Relaxed structures from a DFT study of a single Cu adatom on one layer of pseudomorphic Zn on Cu(100)

They can include metastable forms and reference structures, such as a clean host or a free molecule. Learned potentials proposed many of the starting structures, and made any amorphous part.

A clean slab (Cu64Zn16), relaxed in r2SCAN+rVV10 with the first 32 atoms held:
80
Lattice="10.0709 0 0 0 10.0709 0 0 0 22.6" pbc="T T F"
Cu 0 0 2
Cu 2.518 0 2
Cu 5.035 0 2
Cu 7.553 0 2
Cu 0 2.518 2
Cu 2.518 2.518 2
Cu 5.035 2.518 2
Cu 7.553 2.518 2
Cu 0 5.035 2
Cu 2.518 5.035 2
Cu 5.035 5.035 2
Cu 7.553 5.035 2
Cu 0 7.553 2
Cu 2.518 7.553 2
Cu 5.035 7.553 2
Cu 7.553 7.553 2
Cu 1.259 1.259 3.78
Cu 3.777 1.259 3.78
Cu 6.294 1.259 3.78
Cu 8.812 1.259 3.78
Cu 1.259 3.777 3.78
Cu 3.777 3.777 3.78
Cu 6.294 3.777 3.78
Cu 8.812 3.777 3.78
Cu 1.259 6.294 3.78
Cu 3.777 6.294 3.78
Cu 6.294 6.294 3.78
Cu 8.812 6.294 3.78
Cu 1.259 8.812 3.78
Cu 3.777 8.812 3.78
Cu 6.294 8.812 3.78
Cu 8.812 8.812 3.78
Cu 0 0 5.573
Cu 2.518 0 5.573
Cu 5.035 0 5.573
Cu 7.553 0 5.573
Cu 0 2.518 5.573
Cu 2.518 2.518 5.573
Cu 5.035 2.518 5.573
Cu 7.553 2.518 5.573
Cu 0 5.035 5.573
Cu 2.518 5.035 5.573
Cu 5.035 5.035 5.573
Cu 7.553 5.035 5.573
Cu 0 7.553 5.573
Cu 2.518 7.553 5.573
Cu 5.035 7.553 5.573
Cu 7.553 7.553 5.573
Cu 1.259 1.259 7.358
Cu 3.777 1.259 7.358
Cu 6.294 1.259 7.358
Cu 8.812 1.259 7.358
Cu 1.259 3.777 7.358
Cu 3.777 3.777 7.358
Cu 6.294 3.777 7.358
Cu 8.812 3.777 7.358
Cu 1.259 6.294 7.358
Cu 3.777 6.294 7.358
Cu 6.294 6.294 7.358
Cu 8.812 6.294 7.358
Cu 1.259 8.812 7.358
Cu 3.777 8.812 7.358
Cu 6.294 8.812 7.358
Cu 8.812 8.812 7.358
Zn 0 0 9.24
Zn 2.518 0 9.24
Zn 5.035 0 9.24
Zn 7.553 0 9.24
Zn 0 2.518 9.24
Zn 2.518 2.518 9.24
Zn 5.035 2.518 9.24
Zn 7.553 2.518 9.24
Zn 0 5.035 9.24
Zn 2.518 5.035 9.24
Zn 5.035 5.035 9.24
Zn 7.553 5.035 9.24
Zn 0 7.553 9.24
Zn 2.518 7.553 9.24
Zn 5.035 7.553 9.24
Zn 7.553 7.553 9.24

A clean slab (Cu64Zn16), relaxed in PBEsol with the first 32 atoms held:
80
Lattice="10.08 0 0 0 10.08 0 0 0 22.6203" pbc="T T F"
Cu 0 0 2.002
Cu 2.52 0 2.002
Cu 5.04 0 2.002
Cu 7.56 0 2.002
Cu 0 2.52 2.002
Cu 2.52 2.52 2.002
Cu 5.04 2.52 2.002
Cu 7.56 2.52 2.002
Cu 0 5.04 2.002
Cu 2.52 5.04 2.002
Cu 5.04 5.04 2.002
Cu 7.56 5.04 2.002
Cu 0 7.56 2.002
Cu 2.52 7.56 2.002
Cu 5.04 7.56 2.002
Cu 7.56 7.56 2.002
Cu 1.26 1.26 3.784
Cu 3.78 1.26 3.784
Cu 6.3 1.26 3.784
Cu 8.82 1.26 3.784
Cu 1.26 3.78 3.784
Cu 3.78 3.78 3.784
Cu 6.3 3.78 3.784
Cu 8.82 3.78 3.784
Cu 1.26 6.3 3.784
Cu 3.78 6.3 3.784
Cu 6.3 6.3 3.784
Cu 8.82 6.3 3.784
Cu 1.26 8.82 3.784
Cu 3.78 8.82 3.784
Cu 6.3 8.82 3.784
Cu 8.82 8.82 3.784
Cu 0 0 5.578
Cu 2.52 0 5.578
Cu 5.04 0 5.578
Cu 7.56 0 5.578
Cu 0 2.52 5.578
Cu 2.52 2.52 5.578
Cu 5.04 2.52 5.578
Cu 7.56 2.52 5.578
Cu 0 5.04 5.578
Cu 2.52 5.04 5.578
Cu 5.04 5.04 5.578
Cu 7.56 5.04 5.578
Cu 0 7.56 5.578
Cu 2.52 7.56 5.578
Cu 5.04 7.56 5.578
Cu 7.56 7.56 5.578
Cu 1.26 1.26 7.364
Cu 3.78 1.26 7.364
Cu 6.3 1.26 7.364
Cu 8.82 1.26 7.364
Cu 1.26 3.78 7.364
Cu 3.78 3.78 7.364
Cu 6.3 3.78 7.364
Cu 8.82 3.78 7.364
Cu 1.26 6.3 7.364
Cu 3.78 6.3 7.364
Cu 6.3 6.3 7.364
Cu 8.82 6.3 7.364
Cu 1.26 8.82 7.364
Cu 3.78 8.82 7.364
Cu 6.3 8.82 7.364
Cu 8.82 8.82 7.364
Zn 0 0 9.249
Zn 2.52 0 9.249
Zn 5.04 0 9.249
Zn 7.56 0 9.249
Zn 0 2.52 9.249
Zn 2.52 2.52 9.249
Zn 5.04 2.52 9.249
Zn 7.56 2.52 9.249
Zn 0 5.04 9.249
Zn 2.52 5.04 9.249
Zn 5.04 5.04 9.249
Zn 7.56 5.04 9.249
Zn 0 7.56 9.249
Zn 2.52 7.56 9.249
Zn 5.04 7.56 9.249
Zn 7.56 7.56 9.249

A clean slab (Cu64Zn16), relaxed in RPBE with the first 32 atoms held:
80
Lattice="10.3891 0 0 0 10.3891 0 0 0 23.3142" pbc="T T F"
Cu 0 0 2.063
Cu 2.597 0 2.063
Cu 5.195 0 2.063
Cu 7.792 0 2.063
Cu 0 2.597 2.063
Cu 2.597 2.597 2.063
Cu 5.195 2.597 2.063
Cu 7.792 2.597 2.063
Cu 0 5.195 2.063
Cu 2.597 5.195 2.063
Cu 5.195 5.195 2.063
Cu 7.792 5.195 2.063
Cu 0 7.792 2.063
Cu 2.597 7.792 2.063
Cu 5.195 7.792 2.063
Cu 7.792 7.792 2.063
Cu 1.299 1.299 3.9
Cu 3.896 1.299 3.9
Cu 6.493 1.299 3.9
Cu 9.091 1.299 3.9
Cu 1.299 3.896 3.9
Cu 3.896 3.896 3.9
Cu 6.493 3.896 3.9
Cu 9.091 3.896 3.9
Cu 1.299 6.493 3.9
Cu 3.896 6.493 3.9
Cu 6.493 6.493 3.9
Cu 9.091 6.493 3.9
Cu 1.299 9.091 3.9
Cu 3.896 9.091 3.9
Cu 6.493 9.091 3.9
Cu 9.091 9.091 3.9
Cu 0 0 5.747
Cu 2.597 0 5.747
Cu 5.195 0 5.747
Cu 7.792 0 5.747
Cu 0 2.597 5.747
Cu 2.597 2.597 5.747
Cu 5.195 2.597 5.747
Cu 7.792 2.597 5.747
Cu 0 5.195 5.747
Cu 2.597 5.195 5.747
Cu 5.195 5.195 5.747
Cu 7.792 5.195 5.747
Cu 0 7.792 5.747
Cu 2.597 7.792 5.747
Cu 5.195 7.792 5.747
Cu 7.792 7.792 5.747
Cu 1.299 1.299 7.585
Cu 3.896 1.299 7.585
Cu 6.493 1.299 7.585
Cu 9.091 1.299 7.585
Cu 1.299 3.896 7.585
Cu 3.896 3.896 7.585
Cu 6.493 3.896 7.585
Cu 9.091 3.896 7.585
Cu 1.299 6.493 7.585
Cu 3.896 6.493 7.585
Cu 6.493 6.493 7.585
Cu 9.091 6.493 7.585
Cu 1.299 9.091 7.585
Cu 3.896 9.091 7.585
Cu 6.493 9.091 7.585
Cu 9.091 9.091 7.585
Zn 0 0 9.546
Zn 2.597 0 9.546
Zn 5.195 0 9.546
Zn 7.792 0 9.546
Zn 0 2.597 9.546
Zn 2.597 2.597 9.546
Zn 5.195 2.597 9.546
Zn 7.792 2.597 9.546
Zn 0 5.195 9.546
Zn 2.597 5.195 9.546
Zn 5.195 5.195 9.546
Zn 7.792 5.195 9.546
Zn 0 7.792 9.546
Zn 2.597 7.792 9.546
Zn 5.195 7.792 9.546
Zn 7.792 7.792 9.546
